Relaxed structures from a DFT study of Mn substituting for Ni at the Σ3 (112)[1-10] symmetric tilt grain boundary in CsCl-type NiAl

They can include metastable forms and reference structures, such as a clean host or a free molecule. Learned potentials proposed many of the starting structures, and made any amorphous part.

A periodic cell (Al64MnNi63, net moment 3.7 μB), relaxed in r2SCAN:
128
Lattice="11.455 0 0 0 11.455 0 0 0 11.455" pbc="T T T"
Ni 2.825 0.001 0
Ni 5.726 0 0.001
Ni 8.627 -0.001 0.001
Mn 11.453 0 0
Ni 11.452 2.829 0
Ni 2.875 2.876 0
Ni 5.726 2.867 0.001
Ni 8.577 2.876 0.001
Ni 2.866 5.727 0
Ni 5.726 5.728 0.001
Ni 8.586 5.728 0.001
Ni 11.453 5.728 0.001
Ni 0 8.626 0.001
Ni 2.875 8.579 0
Ni 5.726 8.588 0
Ni 8.578 8.579 0.001
Al 4.298 1.432 1.433
Al 7.153 1.432 1.433
Al 1.43 4.301 1.433
Al 4.298 4.299 1.434
Al 7.154 4.3 1.434
Al 10.021 4.301 1.433
Al 1.431 7.155 1.433
Al 4.297 7.156 1.434
Al 7.154 7.156 1.434
Al 10.021 7.155 1.433
Al 4.298 10.024 1.432
Al 7.153 10.023 1.433
Al 1.472 1.475 1.474
Al 9.978 1.476 1.476
Al 1.473 9.98 1.475
Al 9.978 9.98 1.476
Ni 11.453 0.001 2.826
Ni 2.874 0 2.876
Ni 5.726 0 2.868
Ni 8.577 0 2.877
Ni 2.877 2.879 2.879
Ni 5.726 2.866 2.867
Ni 8.574 2.879 2.88
Ni 11.454 2.877 2.877
Ni 2.865 5.727 2.867
Ni 5.726 5.728 2.868
Ni 8.587 5.728 2.867
Ni 11.453 5.728 2.868
Ni 2.877 8.577 2.879
Ni 5.726 8.589 2.867
Ni 8.574 8.576 2.88
Ni 11.453 8.579 2.877
Al 1.43 1.432 4.3
Al 4.297 1.434 4.299
Al 7.155 1.434 4.3
Al 10.022 1.432 4.301
Al 1.432 4.299 4.3
Al 4.298 4.299 4.3
Al 7.154 4.3 4.3
Al 10.02 4.299 4.3
Al 1.432 7.156 4.3
Al 4.298 7.156 4.3
Al 7.154 7.156 4.3
Al 10.02 7.156 4.3
Al 1.43 10.024 4.3
Al 4.297 10.022 4.3
Al 7.154 10.022 4.3
Al 10.022 10.024 4.301
Ni 2.866 0 5.728
Ni 5.726 0 5.728
Ni 8.586 0 5.728
Ni 11.453 0 5.728
Ni 2.865 2.866 5.728
Ni 5.726 2.867 5.728
Ni 8.588 2.866 5.729
Ni 11.454 2.867 5.728
Ni 2.866 5.727 5.728
Ni 5.726 5.728 5.728
Ni 8.586 5.728 5.728
Ni 11.454 5.728 5.728
Ni 2.864 8.589 5.728
Ni 5.726 8.588 5.728
Ni 8.587 8.59 5.728
Ni 11.453 8.588 5.728
Al 1.43 1.432 7.156
Al 4.298 1.434 7.157
Al 7.155 1.434 7.157
Al 10.022 1.432 7.156
Al 1.432 4.299 7.156
Al 4.298 4.3 7.156
Al 7.154 4.3 7.156
Al 10.02 4.299 7.157
Al 1.432 7.156 7.156
Al 4.298 7.156 7.156
Al 7.154 7.156 7.156
Al 10.02 7.156 7.156
Al 1.43 10.023 7.155
Al 4.297 10.022 7.156
Al 7.155 10.022 7.157
Al 10.022 10.024 7.156
Ni -0.001 0 8.631
Ni 2.875 0 8.579
Ni 5.726 0 8.588
Ni 8.578 0 8.58
Ni 2.878 2.879 8.577
Ni 5.726 2.866 8.589
Ni 8.575 2.879 8.577
Ni 11.454 2.877 8.579
Ni 2.865 5.728 8.589
Ni 5.726 5.728 8.588
Ni 8.587 5.728 8.589
Ni 11.454 5.728 8.588
Ni 2.877 8.576 8.577
Ni 5.726 8.589 8.589
Ni 8.575 8.576 8.577
Ni 11.453 8.579 8.579
Al 4.299 1.432 10.023
Al 7.154 1.432 10.024
Al 1.474 1.476 9.98
Al 9.979 1.475 9.981
Al 1.431 4.301 10.023
Al 4.298 4.299 10.022
Al 7.155 4.3 10.022
Al 10.021 4.301 10.023
Al 1.431 7.155 10.023
Al 4.298 7.156 10.022
Al 7.154 7.156 10.022
Al 10.022 7.155 10.024
Al 1.474 9.98 9.98
Al 4.299 10.024 10.024
Al 7.154 10.024 10.024
Al 9.98 9.98 9.982

A periodic cell (Al88MnNi87, net moment 3.7 μB), relaxed in r2SCAN with the first 24 atoms held:
176
Lattice="8.0999 4.9602 0 -8.0999 4.9602 0 0 0 25.9508" pbc="T T T"
Al -1.013 0.835 0
Ni -5.063 3.319 0
Ni -1.013 3.319 0
Ni 3.037 3.319 0
Al -5.063 5.794 0
Al -1.012 5.795 0
Al 3.037 5.795 0
Ni -1.012 8.279 0
Al -3.038 2.48 1.306
Al 1.012 2.48 1.306
Ni -7.088 4.926 1.26
Ni -3.038 4.926 1.26
Ni 1.012 4.926 1.26
Ni 5.063 4.926 1.26
Al -3.037 7.44 1.306
Al 1.012 7.44 1.306
Al -3.038 2.48 24.645
Al 1.012 2.48 24.645
Al -3.037 7.44 24.645
Al 1.012 7.44 24.645
Ni -7.088 4.926 24.691
Ni -3.038 4.926 24.691
Ni 1.012 4.926 24.691
Ni 5.063 4.926 24.691
Ni -1.013 1.647 2.351
Al -5.064 4.138 2.38
Al -1.012 4.138 2.38
Al 3.037 4.137 2.382
Ni -5.064 6.607 2.352
Ni -1.012 6.607 2.352
Ni 3.037 6.607 2.351
Al -1.013 9.098 2.382
Al 1.01 0.832 3.559
Ni -3.037 3.327 3.573
Ni 1.012 3.329 3.58
Ni 5.062 3.326 3.581
Al -3.038 5.791 3.556
Al 1.013 5.792 3.559
Al 5.062 5.789 3.557
Ni 1.012 8.29 3.58
Al -1.013 2.491 4.719
Al 3.035 2.492 4.722
Ni -5.065 4.976 4.724
Ni -1.012 4.976 4.724
Ni 3.038 4.976 4.73
Ni 7.086 4.976 4.731
Al -1.011 7.452 4.722
Al 3.037 7.451 4.719
Ni 1.009 1.681 5.88
Al -3.038 4.144 5.891
Al 5.062 4.147 5.907
Al 1.012 4.152 5.907
Ni -3.038 6.633 5.874
Ni 1.015 6.641 5.88
Ni 5.062 6.632 5.873
Al 1.012 9.112 5.907
Al -1.014 0.828 7.06
Ni -5.06 3.301 7.079
Ni -1.016 3.301 7.08
Ni 3.036 3.303 7.088
Al -5.066 5.791 7.053
Al -1.01 5.791 7.053
Al 3.038 5.788 7.06
Ni -1.011 8.263 7.088
Al -3.038 2.478 8.233
Al 1.007 2.493 8.244
Ni -7.086 4.971 8.238
Ni -3.038 4.951 8.198
Ni 1.01 4.971 8.238
Ni 5.062 4.954 8.24
Al -3.038 7.446 8.235
Al 1.017 7.454 8.244
Ni -1.016 1.649 9.391
Al -5.061 4.145 9.398
Al -1.015 4.145 9.399
Al 3.034 4.147 9.409
Ni -5.071 6.613 9.38
Ni -1.005 6.613 9.38
Ni 3.039 6.609 9.391
Al -1.009 9.108 9.409
Al -3.038 5.773 10.503
Al 1.016 0.845 10.587
Ni -3.038 3.302 10.588
Ni 0.992 3.345 10.623
Ni 5.062 3.306 10.623
Al 1.008 5.805 10.587
Al 5.062 5.782 10.583
Ni 1.032 8.305 10.623
Al -1.018 2.493 11.665
Al 3.004 2.519 11.658
Ni -5.029 5.022 11.708
Ni -1.046 5.023 11.709
Ni 3.028 5.019 11.712
Ni 7.097 5.019 11.711
Al -0.98 7.48 11.658
Al 3.041 7.453 11.665
Ni 0.998 1.666 12.974
Al -3.038 4.018 12.975
Al 5.062 4.147 12.975
Al 0.987 4.156 12.975
Mn -3.039 6.509 12.975
Ni 1.023 6.626 12.974
Ni 5.06 6.575 12.974
Al 1.037 9.116 12.975
Ni -5.03 5.021 14.24
Ni -1.047 5.02 14.241
Ni 3.027 5.017 14.237
Ni 7.096 5.017 14.237
Al -1.018 2.491 14.285
Al 3.003 2.518 14.293
Al -0.981 7.478 14.292
Al 3.04 7.451 14.285
Ni 0.991 3.344 15.327
Ni 5.061 3.305 15.327
Ni 1.031 8.304 15.327
Al 1.016 0.844 15.362
Ni -3.039 3.301 15.362
Al -3.038 5.772 15.447
Al 1.007 5.804 15.362
Al 5.062 5.781 15.366
Al 3.033 4.147 16.541
Al -1.01 9.107 16.541
Ni -1.017 1.649 16.56
Al -5.062 4.144 16.551
Al -1.016 4.144 16.551
Ni -5.072 6.612 16.571
Ni -1.005 6.612 16.57
Ni 3.039 6.609 16.559
Al -3.038 2.477 17.717
Al 1.006 2.493 17.706
Ni -7.086 4.971 17.713
Ni 1.01 4.97 17.713
Ni 5.062 4.953 17.71
Al -3.038 7.445 17.715
Al 1.017 7.453 17.706
Ni -3.038 4.95 17.752
Al -1.014 0.828 18.89
Ni -5.06 3.301 18.871
Ni -1.016 3.301 18.871
Ni 3.035 3.302 18.863
Al -5.066 5.79 18.897
Al -1.01 5.79 18.897
Al 3.037 5.788 18.89
Ni -1.011 8.262 18.863
Al 5.062 4.146 20.043
Al 1.012 4.151 20.043
Al 1.012 9.111 20.043
Ni 1.008 1.68 20.07
Al -3.038 4.143 20.059
Ni -3.038 6.632 20.076
Ni 1.014 6.64 20.07
Ni 5.061 6.631 20.077
Al -1.013 2.49 21.232
Al 3.035 2.491 21.229
Ni -5.065 4.975 21.226
Ni -1.012 4.975 21.226
Ni 3.037 4.975 21.219
Ni 7.086 4.975 21.219
Al 3.037 7.45 21.232
Al -1.012 7.451 21.228
Al 1.011 0.831 22.392
Ni -3.038 3.325 22.377
Ni 1.012 3.328 22.371
Ni 5.062 3.325 22.369
Al -3.038 5.79 22.395
Al 1.013 5.791 22.392
Al 5.062 5.788 22.394
Ni 1.012 8.288 22.37
Ni -1.013 1.646 23.599
Al -5.064 4.137 23.571
Al -1.012 4.138 23.571
Al 3.037 4.137 23.569
Ni -5.063 6.607 23.599
Ni -1.012 6.607 23.598
Ni 3.038 6.607 23.599
Al -1.013 9.097 23.568

A periodic cell (Al88MnNi87, net moment 3.5 μB), relaxed in r2SCAN with the first 24 atoms held:
176
Lattice="8.0999 4.9602 0 -8.0999 4.9602 0 0 0 25.9508" pbc="T T T"
Al -1.013 0.835 0
Ni -5.063 3.319 0
Ni -1.013 3.319 0
Ni 3.037 3.319 0
Al -5.063 5.794 0
Al -1.012 5.795 0
Al 3.037 5.795 0
Ni -1.012 8.279 0
Al -3.038 2.48 1.306
Al 1.012 2.48 1.306
Ni -7.088 4.926 1.26
Ni -3.038 4.926 1.26
Ni 1.012 4.926 1.26
Ni 5.063 4.926 1.26
Al -3.037 7.44 1.306
Al 1.012 7.44 1.306
Al -3.038 2.48 24.645
Al 1.012 2.48 24.645
Al -3.037 7.44 24.645
Al 1.012 7.44 24.645
Ni -7.088 4.926 24.691
Ni -3.038 4.926 24.691
Ni 1.012 4.926 24.691
Ni 5.063 4.926 24.691
Ni -5.064 6.604 2.348
Ni -1.012 6.604 2.348
Ni -1.014 1.645 2.353
Al -5.063 4.134 2.38
Al -1.013 4.134 2.381
Al 3.037 4.136 2.382
Ni 3.037 6.605 2.353
Al -1.012 9.096 2.383
Al -3.038 5.784 3.549
Al 1.011 0.827 3.559
Ni -3.038 3.322 3.576
Ni 1.009 3.324 3.582
Ni 5.062 3.323 3.578
Al 1.013 5.787 3.559
Al 5.062 5.787 3.562
Ni 1.016 8.284 3.581
Al -1.016 2.483 4.725
Al 3.034 2.485 4.715
Ni -5.059 4.969 4.725
Ni -1.018 4.969 4.725
Ni 3.036 4.968 4.735
Ni 7.088 4.968 4.735
Al -1.01 7.445 4.715
Al 3.039 7.443 4.725
Ni 1.013 1.67 5.88
Al -3.038 4.134 5.903
Al 1.005 4.143 5.906
Al 5.062 4.142 5.906
Ni -3.039 6.622 5.855
Ni 1.01 6.63 5.88
Ni 5.062 6.62 5.896
Al 1.018 9.103 5.906
Al -1.011 0.819 7.063
Ni -5.059 3.292 7.091
Ni -1.017 3.291 7.091
Ni 3.03 3.291 7.068
Al -5.059 5.779 7.055
Al -1.018 5.779 7.055
Al 3.034 5.779 7.064
Ni -1.006 8.251 7.067
Al -3.038 2.467 8.25
Al 1.012 2.476 8.245
Ni -3.038 4.937 8.229
Ni -7.06 4.964 8.235
Ni 0.984 4.964 8.236
Al -3.038 7.41 8.182
Al 1.011 7.436 8.245
Ni 5.062 4.923 8.271
Ni -1.003 1.64 9.393
Al -5.058 4.128 9.414
Al -1.018 4.128 9.414
Al 2.977 4.142 9.38
Ni -5.039 6.61 9.402
Ni -1.039 6.61 9.403
Ni 3.026 6.601 9.393
Al -0.953 9.102 9.38
Al 1.01 0.811 10.596
Ni -3.038 3.308 10.64
Ni 0.988 3.303 10.627
Mn 5.062 3.319 10.613
Al -3.038 5.727 10.595
Al 1.014 5.772 10.597
Al 5.062 5.844 10.592
Ni 1.035 8.262 10.627
Al 2.975 2.433 11.704
Al -1.014 2.453 11.685
Ni 3.069 4.943 11.701
Ni 7.056 4.943 11.701
Ni -5.067 4.96 11.721
Ni -1.009 4.96 11.721
Al -0.952 7.394 11.704
Al 3.037 7.414 11.685
Ni 0.991 1.643 12.99
Al -3.039 4.14 12.995
Al 1.011 4.133 12.983
Al 5.062 4.149 13.049
Ni -3.04 6.625 12.951
Ni 1.029 6.602 12.99
Ni 5.06 6.619 12.991
Al 1.012 9.094 12.983
Ni -5.066 5.033 14.241
Ni -1.012 5.033 14.241
Ni 3.022 5.032 14.244
Ni 7.1 5.033 14.244
Al -1.019 2.518 14.296
Al 3.04 2.515 14.305
Al -1.018 7.476 14.305
Al 3.04 7.478 14.296
Ni 1.01 3.347 15.34
Ni 1.012 8.308 15.341
Al 1.014 0.855 15.377
Ni -3.039 3.344 15.354
Ni 5.061 3.342 15.372
Al -3.039 5.813 15.364
Al 1.009 5.815 15.377
Al 5.062 5.812 15.376
Al -5.064 4.163 16.547
Al -1.013 4.163 16.547
Ni -1.012 1.667 16.57
Al 3.034 4.165 16.551
Ni -5.061 6.623 16.571
Ni -1.017 6.623 16.571
Ni 3.034 6.627 16.57
Al -1.011 9.125 16.551
Al -3.039 2.499 17.713
Al 1.013 2.502 17.711
Ni -7.087 4.98 17.724
Ni -3.038 4.976 17.72
Ni 1.011 4.98 17.724
Ni 5.062 4.976 17.727
Al -3.038 7.458 17.719
Al 1.01 7.463 17.711
Al -1.012 0.84 18.896
Ni -5.064 3.312 18.865
Ni -1.013 3.312 18.865
Ni 3.036 3.312 18.87
Al -5.063 5.799 18.897
Al -1.014 5.799 18.897
Al 3.036 5.8 18.896
Ni -1.012 8.272 18.87
Al -3.039 4.156 20.047
Al 1.011 4.157 20.048
Al 5.062 4.156 20.05
Al 1.013 9.118 20.048
Ni 1.012 1.686 20.075
Ni -3.039 6.643 20.077
Ni 1.01 6.646 20.075
Ni 5.062 6.642 20.073
Al -1.013 2.497 21.23
Al 3.037 2.497 21.232
Ni -5.063 4.981 21.223
Ni -1.015 4.981 21.223
Ni 3.036 4.981 21.223
Ni 7.087 4.981 21.223
Al -1.013 7.457 21.232
Al 3.037 7.457 21.23
Al 1.012 0.834 22.394
Ni -3.038 3.33 22.371
Ni 1.012 3.331 22.372
Ni 5.062 3.331 22.373
Al -3.038 5.793 22.395
Al 1.012 5.794 22.394
Al 5.062 5.794 22.393
Ni 1.012 8.291 22.372
Ni -1.013 1.649 23.599
Al -5.063 4.14 23.57
Al -1.013 4.139 23.57
Al 3.037 4.14 23.57
Ni -5.062 6.609 23.6
Ni -1.013 6.609 23.599
Ni 3.037 6.609 23.599
Al -1.013 9.1 23.57

A periodic cell (Al88MnNi87, net moment 3.4 μB), relaxed in r2SCAN with the first 24 atoms held:
176
Lattice="8.0999 4.9602 0 -8.0999 4.9602 0 0 0 25.9508" pbc="T T T"
Al -1.013 0.835 0
Ni -5.063 3.319 0
Ni -1.013 3.319 0
Ni 3.037 3.319 0
Al -5.063 5.794 0
Al -1.012 5.795 0
Al 3.037 5.795 0
Ni -1.012 8.279 0
Al -3.038 2.48 1.306
Al 1.012 2.48 1.306
Ni -7.088 4.926 1.26
Ni -3.038 4.926 1.26
Ni 1.012 4.926 1.26
Ni 5.063 4.926 1.26
Al -3.037 7.44 1.306
Al 1.012 7.44 1.306
Al -3.038 2.48 24.645
Al 1.012 2.48 24.645
Al -3.037 7.44 24.645
Al 1.012 7.44 24.645
Ni -7.088 4.926 24.691
Ni -3.038 4.926 24.691
Ni 1.012 4.926 24.691
Ni 5.063 4.926 24.691
Ni -1.013 1.646 2.346
Al -5.063 4.139 2.383
Al -1.013 4.135 2.372
Al 3.038 4.139 2.382
Ni -5.065 6.609 2.355
Ni -1.013 6.606 2.352
Ni 3.039 6.609 2.354
Al -1.013 9.099 2.386
Al 1.008 0.831 3.561
Ni -3.034 3.33 3.576
Ni 1.008 3.33 3.576
Ni 5.061 3.329 3.583
Al -3.042 5.793 3.553
Al 1.015 5.793 3.553
Al 5.065 5.791 3.561
Ni 1.013 8.289 3.583
Al -1.013 2.486 4.718
Al 3.031 2.496 4.722
Ni -5.062 4.981 4.731
Ni -1.013 4.969 4.702
Ni 3.036 4.981 4.731
Ni 7.087 4.968 4.748
Al -1.013 7.455 4.721
Al 3.043 7.457 4.722
Ni 1.008 1.679 5.882
Al -3.034 4.152 5.902
Al 1.008 4.152 5.902
Al 5.06 4.153 5.91
Ni -3.045 6.64 5.863
Ni 1.019 6.64 5.863
Ni 5.065 6.64 5.883
Al 1.014 9.113 5.91
Al -1.013 5.768 6.994
Al -1.013 0.825 7.066
Ni -5.035 3.322 7.087
Ni -1.013 3.289 7.08
Ni 3.01 3.322 7.088
Al -5.063 5.798 7.061
Al 3.037 5.798 7.061
Ni -1.013 8.238 7.125
Al -3.035 2.493 8.249
Al 1.009 2.493 8.249
Ni -7.078 4.978 8.237
Ni -3.011 4.991 8.248
Ni 0.986 4.991 8.248
Ni 5.053 4.978 8.237
Al -3.098 7.472 8.22
Al 1.072 7.472 8.221
Ni -1.013 1.649 9.404
Al -5.058 4.144 9.416
Al -1.013 4.085 9.415
Al 3.033 4.144 9.417
Ni -5.083 6.606 9.401
Mn -1.013 6.608 9.381
Ni 3.057 6.606 9.401
Al -1.013 9.156 9.426
Al 1.009 0.828 10.6
Ni -3.046 3.31 10.632
Ni 1.021 3.309 10.632
Ni 5.081 3.301 10.613
Al -3.085 5.775 10.626
Al 1.059 5.775 10.627
Al 5.065 5.789 10.601
Ni 0.994 8.261 10.614
Al -1.013 2.503 11.687
Al 3.04 2.482 11.682
Ni -5.086 4.984 11.723
Ni -1.013 5.03 11.686
Ni 3.061 4.984 11.723
Ni 7.087 5.028 11.737
Al 3.033 7.442 11.682
Al -1.013 7.479 11.736
Ni 1.01 1.646 12.986
Al -3.037 4.13 12.984
Al 1.011 4.13 12.984
Al 5.06 4.129 12.989
Ni -3.04 6.606 13.005
Ni 1.01 6.606 13.004
Ni 5.061 6.606 12.986
Al 1.014 9.089 12.989
Ni -5.063 5.002 14.248
Ni -1.014 4.994 14.23
Ni 3.036 5.002 14.248
Ni 7.086 4.99 14.243
Al -1.014 2.478 14.294
Al 3.035 2.489 14.292
Al -1.014 7.44 14.317
Al 3.037 7.449 14.292
Ni -3.036 3.318 15.338
Ni 1.009 3.318 15.338
Ni 5.059 3.32 15.347
Ni 1.014 8.28 15.347
Al 1.011 0.827 15.369
Al -3.037 5.786 15.373
Al 1.01 5.786 15.372
Al 5.062 5.787 15.369
Al -5.062 4.138 16.546
Al -1.013 4.136 16.542
Al 3.035 4.138 16.546
Al -1.013 9.098 16.549
Ni -1.014 1.64 16.569
Ni -5.064 6.6 16.566
Ni -1.014 6.597 16.576
Ni 3.036 6.6 16.565
Al -3.038 2.478 17.708
Al 1.011 2.478 17.708
Ni -7.087 4.955 17.72
Ni -3.036 4.953 17.72
Ni 1.01 4.953 17.72
Ni 5.061 4.955 17.72
Al -3.039 7.438 17.712
Al 1.013 7.438 17.712
Al -1.013 0.821 18.893
Ni -5.062 3.293 18.865
Ni -1.013 3.293 18.865
Ni 3.036 3.293 18.865
Al -5.062 5.781 18.893
Al -1.013 5.781 18.897
Al 3.036 5.781 18.893
Ni -1.013 8.254 18.867
Al -3.038 4.143 20.046
Al 1.012 4.143 20.046
Al 5.061 4.143 20.046
Al 1.013 9.103 20.046
Ni 1.012 1.67 20.072
Ni -3.039 6.631 20.076
Ni 1.012 6.631 20.076
Ni 5.061 6.63 20.072
Al -1.013 2.486 21.23
Al 3.037 2.486 21.23
Ni -5.063 4.971 21.222
Ni -1.013 4.97 21.222
Ni 3.036 4.971 21.222
Ni 7.086 4.97 21.22
Al -1.013 7.446 21.231
Al 3.037 7.447 21.23
Al 1.012 0.828 22.393
Ni -3.038 3.324 22.371
Ni 1.012 3.324 22.372
Ni 5.062 3.325 22.372
Al -3.038 5.788 22.394
Al 1.012 5.787 22.394
Al 5.062 5.788 22.393
Ni 1.013 8.285 22.372
Ni -1.013 1.645 23.598
Al -5.063 4.136 23.569
Al -1.013 4.136 23.57
Al 3.037 4.136 23.57
Ni -5.063 6.606 23.6
Ni -1.013 6.606 23.599
Ni 3.037 6.606 23.599
Al -1.013 9.096 23.569

A periodic cell (Al88MnNi87, net moment 3.8 μB), relaxed in r2SCAN with the first 24 atoms held:
176
Lattice="8.0999 4.9602 0 -8.0999 4.9602 0 0 0 25.9508" pbc="T T T"
Al -1.013 0.835 0
Ni -5.063 3.319 0
Ni -1.013 3.319 0
Ni 3.037 3.319 0
Al -5.063 5.794 0
Al -1.012 5.795 0
Al 3.037 5.795 0
Ni -1.012 8.279 0
Al -3.038 2.48 1.306
Al 1.012 2.48 1.306
Ni -7.088 4.926 1.26
Ni -3.038 4.926 1.26
Ni 1.012 4.926 1.26
Ni 5.063 4.926 1.26
Al -3.037 7.44 1.306
Al 1.012 7.44 1.306
Al -3.038 2.48 24.645
Al 1.012 2.48 24.645
Al -3.037 7.44 24.645
Al 1.012 7.44 24.645
Ni -7.088 4.926 24.691
Ni -3.038 4.926 24.691
Ni 1.012 4.926 24.691
Ni 5.063 4.926 24.691
Ni -1.013 1.65 2.35
Al -5.063 4.143 2.381
Al -1.013 4.142 2.379
Al 3.037 4.143 2.381
Ni -5.063 6.612 2.352
Ni -1.013 6.61 2.353
Ni 3.037 6.612 2.353
Al -1.013 9.101 2.381
Al 1.012 0.838 3.557
Ni -3.037 3.335 3.576
Ni 1.012 3.334 3.576
Ni 5.062 3.335 3.579
Al -3.039 5.798 3.557
Al 1.013 5.798 3.557
Al 5.062 5.798 3.557
Ni 1.013 8.295 3.58
Al -1.013 2.501 4.714
Al 3.036 2.505 4.721
Ni -5.064 4.99 4.729
Ni -1.013 4.987 4.723
Ni 3.037 4.99 4.729
Ni 7.087 4.984 4.727
Al -1.013 7.463 4.718
Al 3.038 7.465 4.721
Ni 1.01 1.694 5.875
Al -3.038 4.167 5.898
Al 1.012 4.166 5.898
Al 5.06 4.166 5.903
Ni -3.038 6.654 5.874
Ni 1.011 6.654 5.875
Ni 5.064 6.655 5.875
Al 1.014 9.126 5.903
Al -1.013 0.847 7.051
Ni -5.057 3.33 7.085
Ni -1.013 3.316 7.07
Ni 3.031 3.329 7.085
Al -5.063 5.816 7.055
Al -1.013 5.813 7.052
Al 3.038 5.816 7.055
Ni -1.013 8.281 7.08
Al -3.033 2.517 8.242
Al 1.007 2.517 8.242
Ni -7.083 4.995 8.226
Ni -3.035 4.992 8.215
Ni 1.01 4.993 8.215
Ni 5.057 4.995 8.226
Al -3.04 7.477 8.235
Al 1.014 7.477 8.235
Ni -1.013 1.661 9.376
Al -5.055 4.177 9.405
Al -1.013 4.155 9.372
Al 3.029 4.177 9.405
Ni -5.085 6.648 9.385
Ni -1.013 6.617 9.401
Ni 3.058 6.648 9.385
Al -1.012 9.13 9.388
Al -3.085 5.849 10.544
Al 1.059 5.848 10.544
Al 1.013 0.864 10.579
Ni -3.01 3.385 10.646
Ni 0.985 3.384 10.646
Ni 5.045 3.366 10.598
Al 5.061 5.825 10.58
Ni 1.03 8.326 10.599
Al -1.013 7.577 11.643
Al -1.014 2.453 11.661
Al 3.032 2.522 11.666
Ni -5.071 5.037 11.72
Ni 3.045 5.036 11.719
Ni 7.087 5.029 11.699
Al 3.042 7.482 11.666
Mn -1.014 5.059 11.847
Ni -3.022 6.583 12.95
Ni 0.993 6.582 12.95
Ni 1.016 1.635 12.977
Al -3.124 4.098 13.032
Al 1.097 4.098 13.032
Al 5.055 4.127 12.973
Ni 5.054 6.594 12.977
Al 1.019 9.086 12.973
Ni 7.086 4.976 14.219
Al 3.043 2.447 14.287
Al -1.014 2.471 14.274
Ni -5.085 4.968 14.264
Ni -1.014 4.951 14.273
Ni 3.057 4.968 14.264
Al -1.014 7.402 14.257
Al 3.028 7.408 14.287
Ni 5.07 3.295 15.319
Ni 1.002 8.256 15.32
Al 1.001 0.808 15.366
Ni -3.041 3.291 15.36
Ni 1.013 3.29 15.36
Al -3.045 5.769 15.366
Al 1.018 5.769 15.366
Al 5.072 5.768 15.366
Al -5.073 4.108 16.547
Al 3.046 4.108 16.547
Al -1.014 9.075 16.528
Ni -1.014 1.623 16.559
Al -1.013 4.112 16.567
Ni -5.069 6.572 16.567
Ni -1.014 6.584 16.551
Ni 3.041 6.572 16.567
Al -3.038 2.456 17.717
Al 1.011 2.456 17.717
Ni -7.095 4.933 17.714
Ni -3.046 4.934 17.714
Ni 1.02 4.934 17.714
Ni 5.068 4.934 17.714
Al -3.037 7.418 17.7
Al 1.01 7.418 17.701
Al -1.013 0.806 18.891
Ni -5.067 3.273 18.865
Ni -1.013 3.278 18.875
Ni 3.041 3.273 18.865
Al -5.067 5.762 18.892
Al -1.013 5.767 18.886
Al 3.04 5.763 18.892
Ni -1.013 8.239 18.852
Al -3.04 4.13 20.045
Al 1.014 4.13 20.044
Al 5.064 4.128 20.043
Al 1.009 9.088 20.043
Ni 1.011 1.656 20.077
Ni -3.04 6.617 20.067
Ni 1.013 6.617 20.068
Ni 5.062 6.616 20.077
Al -1.013 2.476 21.233
Al 3.038 2.475 21.229
Ni -5.066 4.96 21.219
Ni -1.014 4.962 21.216
Ni 3.038 4.96 21.22
Ni 7.086 4.96 21.219
Al -1.013 7.436 21.223
Al 3.036 7.435 21.23
Al 1.011 0.821 22.394
Ni -3.04 3.318 22.372
Ni 1.014 3.318 22.372
Ni 5.063 3.318 22.371
Al -3.038 5.781 22.391
Al 1.012 5.781 22.391
Al 5.062 5.781 22.394
Ni 1.011 8.278 22.371
Ni -1.013 1.643 23.602
Al -5.064 4.133 23.569
Al -1.013 4.133 23.568
Al 3.037 4.133 23.569
Ni -5.062 6.602 23.6
Ni -1.012 6.603 23.596
Ni 3.037 6.602 23.599
Al -1.013 9.093 23.568
